Relaxed structures: P63/mmc Zr2InN(0001) on Fm-3m Cu(111)

4 cells of Zr2InN(0001) on 7 of Cu(111), with [2-1-10] along [2-31]; the film is strained by +1.6% and +1.6% in the plane and −1.4% along its normal. The learned potential PET-MAD placed the film on the substrate, for up to three pairs of terminations. DFT then relaxed up to 6 Å on each side of the interface, with the rest of the substrate held and the rest of the film rigid, and the same atoms of each slab alone.

The interface (42 Cu, 8 In, 8 N and 16 Zr atoms), relaxed in r2SCAN+rVV10:
74
Lattice="-1.262 6.5574 0 -5.0479 -4.3716 0 0 0 38.4" pbc="T T F"
Cu -5.047 -1.462 6.817
Cu -2.523 -1.462 6.817
Cu -3.785 0.724 6.817
Cu -1.261 0.724 6.817
Cu -5.047 2.91 6.817
Cu -2.523 2.91 6.817
Cu -1.261 5.095 6.817
Cu -5.048 -2.92 8.845
Cu -3.786 -0.734 8.845
Cu -1.262 -0.734 8.845
Cu -5.048 1.452 8.845
Cu -2.524 1.452 8.845
Cu -3.786 3.638 8.845
Cu -1.262 3.638 8.845
Cu -3.781 -2.184 10.877
Cu -5.043 0.002 10.877
Cu -2.519 0.002 10.877
Cu -6.305 2.188 10.877
Cu -3.781 2.188 10.877
Cu -1.257 2.188 10.877
Cu -2.519 4.374 10.877
Cu -5.057 -1.437 12.93
Cu -2.521 -1.434 12.918
Cu -3.788 0.748 12.93
Cu -1.269 0.74 12.913
Cu -5.05 2.921 12.925
Cu -2.512 2.923 12.925
Cu -1.261 5.113 12.964
Cu -5.07 -2.915 14.929
Cu -3.753 3.676 14.909
Cu -3.803 -0.695 14.952
Cu -1.259 -0.667 14.996
Cu -5.011 1.472 15.03
Cu -2.511 1.474 14.986
Cu -1.28 3.663 15.046
Cu -3.794 -2.216 16.839
Cu -3.62 2.365 17.049
Cu -2.698 0.074 17.105
Cu -1.205 2.101 17.13
Cu -6.157 2.187 17.119
Cu -2.612 4.608 17.08
Cu -5.128 -0.072 17.171
Zr -3.789 -1.826 19.372
Zr -1.259 0.332 19.399
Zr -4.423 1.407 19.392
Zr -1.882 3.603 19.394
N -3.152 -0.021 20.619
N -0.625 2.16 20.616
N -3.785 3.254 20.597
N -1.261 5.437 20.624
Zr -4.411 -3.656 21.816
Zr -1.892 -1.478 21.819
Zr -5.04 -0.385 21.828
Zr -2.52 1.802 21.825
In -3.783 -1.843 24.268
In -1.259 0.343 24.268
In -4.414 1.436 24.268
In -1.89 3.621 24.268
Zr -4.415 -3.663 26.71
Zr -1.891 -1.477 26.71
Zr -5.046 -0.384 26.71
Zr -2.522 1.802 26.71
N -3.153 -0.02 27.952
N -0.629 2.166 27.952
N -3.784 3.258 27.952
N -1.26 5.444 27.952
Zr -3.786 -1.842 29.153
Zr -1.262 0.344 29.153
Zr -4.417 1.437 29.153
Zr -1.893 3.623 29.153
In -4.412 -3.666 31.624
In -1.888 -1.48 31.624
In -5.043 -0.387 31.624
In -2.519 1.798 31.624

The strained slab of P63/mmc Zr2InN(0001) alone (8 In, 8 N and 16 Zr atoms), relaxed in r2SCAN+rVV10:
32
Lattice="-1.262 6.5574 0 -5.0479 -4.3716 0 0 0 25.6" pbc="T T F"
Zr -3.788 -1.788 6.697
Zr -1.264 0.397 6.697
Zr -4.419 1.49 6.697
Zr -1.895 3.676 6.697
N -3.155 0.04 7.916
N -0.631 2.226 7.916
N -3.786 3.319 7.916
N -1.262 5.505 7.916
Zr -4.416 -3.599 9.116
Zr -1.892 -1.413 9.116
Zr -5.047 -0.321 9.116
Zr -2.523 1.865 9.116
In -3.786 -1.781 11.569
In -1.262 0.405 11.569
In -4.417 1.498 11.569
In -1.893 3.684 11.569
Zr -4.418 -3.601 14.011
Zr -1.894 -1.415 14.011
Zr -5.049 -0.322 14.011
Zr -2.525 1.864 14.011
N -3.156 0.042 15.253
N -0.632 2.228 15.253
N -3.787 3.321 15.253
N -1.263 5.507 15.253
Zr -3.789 -1.779 16.453
Zr -1.265 0.407 16.453
Zr -4.42 1.499 16.453
Zr -1.896 3.685 16.453
In -4.415 -3.604 18.924
In -1.891 -1.418 18.924
In -5.046 -0.325 18.924
In -2.522 1.861 18.924

The interface (42 Cu, 8 In, 8 N and 16 Zr atoms), relaxed in r2SCAN+rVV10:
74
Lattice="-1.262 6.5574 0 -5.0479 -4.3716 0 0 0 38.4" pbc="T T F"
Cu -5.047 -1.462 6.878
Cu -2.523 -1.462 6.878
Cu -3.785 0.724 6.878
Cu -1.261 0.724 6.878
Cu -5.047 2.91 6.878
Cu -2.523 2.91 6.878
Cu -1.261 5.095 6.878
Cu -5.048 -2.92 8.906
Cu -3.786 -0.734 8.906
Cu -1.262 -0.734 8.906
Cu -5.048 1.452 8.906
Cu -2.524 1.452 8.906
Cu -3.786 3.638 8.906
Cu -1.262 3.638 8.906
Cu -3.781 -2.184 10.938
Cu -5.043 0.002 10.938
Cu -2.519 0.002 10.938
Cu -6.305 2.188 10.938
Cu -3.781 2.188 10.938
Cu -1.257 2.188 10.938
Cu -2.519 4.374 10.938
Cu -5.05 -1.452 12.979
Cu -2.532 -1.465 12.983
Cu -3.779 0.731 12.999
Cu -1.268 0.741 12.98
Cu -5.049 2.913 13.004
Cu -2.527 2.925 13.007
Cu -1.252 5.104 12.982
Cu -5.056 -2.903 15.029
Cu -3.794 -0.747 15.038
Cu -1.262 -0.734 14.971
Cu -1.245 3.645 15.046
Cu -5.025 1.441 15.061
Cu -2.525 1.473 15.061
Cu -3.8 3.632 15.08
Cu -2.515 -0.029 16.999
Cu -0.021 0.016 16.982
Cu -2.496 4.398 17.028
Cu -1.288 2.187 17.146
Cu -3.79 -2.199 17.168
Cu -5.031 0.018 17.181
Cu -3.79 2.19 17.22
In -5.135 -1.485 19.426
In -2.583 0.817 19.405
In -5.749 1.683 19.404
In -3.369 3.996 19.409
Zr -3.903 -2.953 21.848
Zr -1.374 -0.757 21.832
Zr -2.002 2.534 21.849
Zr -4.516 0.33 21.85
N -3.26 -1.125 23.055
N -0.745 1.064 23.053
N -3.894 2.159 23.059
N -1.369 4.353 23.055
Zr -5.155 -1.48 24.28
Zr -2.631 0.706 24.28
Zr -5.786 1.799 24.28
Zr -3.262 3.985 24.28
In -3.893 -2.935 26.721
In -1.369 -0.749 26.721
In -4.524 0.344 26.721
In -2 2.53 26.721
Zr -5.147 -1.474 29.169
Zr -2.623 0.712 29.169
Zr -5.778 1.805 29.169
Zr -3.254 3.991 29.169
N -3.254 -1.109 30.341
N -0.73 1.077 30.341
N -3.885 2.17 30.341
N -1.361 4.355 30.341
Zr -3.883 -2.931 31.614
Zr -1.359 -0.746 31.614
Zr -4.514 0.347 31.614
Zr -1.99 2.533 31.614

The strained slab of P63/mmc Zr2InN(0001) alone (8 In, 8 N and 16 Zr atoms), relaxed in r2SCAN+rVV10:
32
Lattice="-1.262 6.5574 0 -5.0479 -4.3716 0 0 0 25.6" pbc="T T F"
In -5.168 -1.491 6.678
In -2.645 0.695 6.678
In -5.8 1.788 6.678
In -3.276 3.973 6.678
Zr -3.905 -2.941 9.146
Zr -1.381 -0.755 9.146
Zr -4.536 0.338 9.145
Zr -2.012 2.523 9.146
N -3.273 -1.117 10.385
N -0.749 1.069 10.385
N -3.904 2.162 10.385
N -1.38 4.348 10.385
Zr -5.165 -1.479 11.59
Zr -2.641 0.707 11.59
Zr -5.796 1.8 11.59
Zr -3.272 3.986 11.59
In -3.903 -2.933 14.031
In -1.379 -0.748 14.031
In -4.534 0.345 14.031
In -2.01 2.531 14.031
Zr -5.157 -1.473 16.479
Zr -2.633 0.713 16.479
Zr -5.788 1.806 16.479
Zr -3.264 3.992 16.479
N -3.264 -1.108 17.651
N -0.74 1.078 17.651
N -3.895 2.171 17.651
N -1.371 4.356 17.651
Zr -3.893 -2.93 18.924
Zr -1.369 -0.744 18.924
Zr -4.524 0.349 18.924
Zr -2 2.534 18.924
